Relaxed structures from a DFT study of atomic Si adsorbed on Si-terminated MnP-type RhSi(011) (axes b < a < c)

They can include metastable forms and reference structures, such as a clean host or a free molecule. Learned potentials proposed many of the starting structures, and made any amorphous part.

A slab (Rh48Si49), relaxed in rev-vdW-DF2 with the first 48 atoms held:
97
Lattice="13.2151 0 0 -5.5688 11.9845 0 0 0 22.5" pbc="T T F"
Si 12.645 1.027 6
Si 5.431 1.414 6
Si 7.949 4.023 6
Si 0.735 4.41 6
Si 3.253 7.019 6
Si 9.255 7.406 6
Si -1.443 10.016 6
Si 4.559 10.403 6
Rh 10.353 0.718 6.726
Rh 1.421 2.201 6.726
Rh 5.657 3.714 6.726
Rh 9.94 5.197 6.726
Rh 0.961 6.71 6.726
Rh 5.244 8.194 6.726
Rh -3.735 9.707 6.726
Rh 0.548 11.19 6.726
Rh 3.475 0.243 6.992
Rh 7.711 1.756 6.992
Rh -1.221 3.239 6.992
Rh 3.015 4.752 6.992
Rh 7.298 6.235 6.992
Rh -1.681 7.748 6.992
Rh 2.602 9.231 6.992
Rh 6.838 10.744 6.992
Si 3.701 2.543 7.718
Si 9.702 2.93 7.718
Si -0.995 5.539 7.718
Si 5.006 5.926 7.718
Si 7.524 8.535 7.718
Si 0.31 8.922 7.718
Si 2.828 11.531 7.718
Si -4.386 11.918 7.718
Si 0.161 2.173 8.795
Si 6.162 2.559 8.795
Si 8.68 5.169 8.795
Si 1.466 5.556 8.795
Si 3.984 8.165 8.795
Si -3.23 8.552 8.795
Si -0.712 11.161 8.795
Si 5.289 11.548 8.795
Rh 6.848 0.35 9.521
Rh 11.084 1.863 9.521
Rh 2.152 3.346 9.521
Rh 6.388 4.859 9.521
Rh -2.544 6.343 9.521
Rh 1.692 7.856 9.521
Rh 5.975 9.339 9.521
Rh -3.004 10.852 9.521
Rh 8.444 2.922 9.738
Rh -0.473 4.395 9.737
Rh 3.748 5.917 9.736
Rh 3.346 10.385 9.737
Rh 7.578 11.912 9.739
Rh 4.218 1.393 9.757
Rh 8.063 7.414 9.759
Rh -0.951 8.89 9.758
Si 9.129 0.709 10.486
Si 1.932 1.086 10.518
Si 4.427 3.712 10.486
Si 10.454 4.087 10.49
Si -0.273 6.69 10.504
Si 5.76 7.08 10.488
Si 8.242 9.712 10.513
Si 1.046 10.077 10.509
Si -2.354 9.828 11.503
Si 5.625 0.473 11.672
Si 11.735 0.806 11.673
Si 0.936 3.49 11.668
Si 7.028 3.814 11.667
Si 9.489 6.479 11.66
Si 2.333 6.806 11.65
Si 4.759 9.472 11.662
Rh 7.717 1.59 12.273
Rh -1.36 3.189 12.278
Rh 3.022 4.603 12.284
Rh 7.167 6.194 12.28
Rh 2.436 9.197 12.276
Rh 6.87 10.57 12.306
Rh 3.34 0.16 12.351
Rh 0.742 1.188 12.537
Rh 5.026 2.66 12.5
Rh 9.254 4.183 12.509
Rh 0.309 5.682 12.536
Rh 4.552 7.184 12.511
Rh -1.706 7.642 12.496
Rh 4.156 11.642 12.507
Rh 8.906 8.648 12.562
Rh -0.184 10.166 12.666
Si 9.954 1.966 13.031
Si 5.263 4.969 13.036
Si 2.73 2.368 13.068
Si -1.981 5.343 13.119
Si 0.616 7.95 13.068
Si 6.554 8.352 13.063
Si 1.853 11.361 13.085
Si -4.18 10.994 13.205
Si -2.292 9.577 13.959

A slab (Rh48Si49), relaxed in rev-vdW-DF2 with the first 48 atoms held:
97
Lattice="13.2151 0 0 -5.5688 11.9845 0 0 0 22.5" pbc="T T F"
Si 12.645 1.027 6
Si 5.431 1.414 6
Si 7.949 4.023 6
Si 0.735 4.41 6
Si 3.253 7.019 6
Si 9.255 7.406 6
Si -1.443 10.016 6
Si 4.559 10.403 6
Rh 10.353 0.718 6.726
Rh 1.421 2.201 6.726
Rh 5.657 3.714 6.726
Rh 9.94 5.197 6.726
Rh 0.961 6.71 6.726
Rh 5.244 8.194 6.726
Rh -3.735 9.707 6.726
Rh 0.548 11.19 6.726
Rh 3.475 0.243 6.992
Rh 7.711 1.756 6.992
Rh -1.221 3.239 6.992
Rh 3.015 4.752 6.992
Rh 7.298 6.235 6.992
Rh -1.681 7.748 6.992
Rh 2.602 9.231 6.992
Rh 6.838 10.744 6.992
Si 3.701 2.543 7.718
Si 9.702 2.93 7.718
Si -0.995 5.539 7.718
Si 5.006 5.926 7.718
Si 7.524 8.535 7.718
Si 0.31 8.922 7.718
Si 2.828 11.531 7.718
Si -4.386 11.918 7.718
Si 0.161 2.173 8.795
Si 6.162 2.559 8.795
Si 8.68 5.169 8.795
Si 1.466 5.556 8.795
Si 3.984 8.165 8.795
Si -3.23 8.552 8.795
Si -0.712 11.161 8.795
Si 5.289 11.548 8.795
Rh 6.848 0.35 9.521
Rh 11.084 1.863 9.521
Rh 2.152 3.346 9.521
Rh 6.388 4.859 9.521
Rh -2.544 6.343 9.521
Rh 1.692 7.856 9.521
Rh 5.975 9.339 9.521
Rh -3.004 10.852 9.521
Rh 4.224 1.394 9.734
Rh 8.447 2.926 9.741
Rh -0.468 4.394 9.73
Rh 3.743 5.918 9.733
Rh 8.051 7.388 9.736
Rh -0.953 8.915 9.71
Rh 3.347 10.38 9.733
Rh 7.568 11.906 9.733
Si 9.126 0.704 10.482
Si 1.931 1.078 10.479
Si 4.424 3.707 10.478
Si 10.457 4.083 10.488
Si -0.258 6.707 10.455
Si 5.755 7.074 10.477
Si 8.251 9.693 10.478
Si 1.06 10.06 10.472
Si -2.387 9.779 11.633
Si 5.613 0.452 11.667
Si 11.698 0.776 11.665
Si 0.902 3.443 11.657
Si 6.998 3.778 11.662
Si 9.46 6.413 11.695
Si 2.263 6.779 11.68
Si 4.732 9.44 11.661
Rh -1.398 3.131 12.245
Rh -1.703 7.565 12.167
Rh 3.315 0.16 12.261
Rh 7.705 1.564 12.258
Rh 2.997 4.572 12.255
Rh 7.135 6.148 12.258
Rh 2.433 9.132 12.259
Rh 6.835 10.551 12.258
Rh 0.715 1.15 12.495
Rh 5.006 2.634 12.493
Rh 9.22 4.141 12.493
Rh 0.262 5.607 12.462
Rh 4.526 7.147 12.484
Rh 8.84 8.616 12.495
Rh -0.165 10.128 12.465
Rh 4.136 11.613 12.501
Si 2.704 2.336 13.035
Si 5.228 4.94 13.036
Si 6.532 8.32 13.033
Si -4.149 10.923 13.039
Si 1.828 11.307 13.045
Si 9.935 1.926 13.063
Si -2.012 5.255 13.233
Si 0.563 7.929 13.197
Si -1.062 6.912 14.568
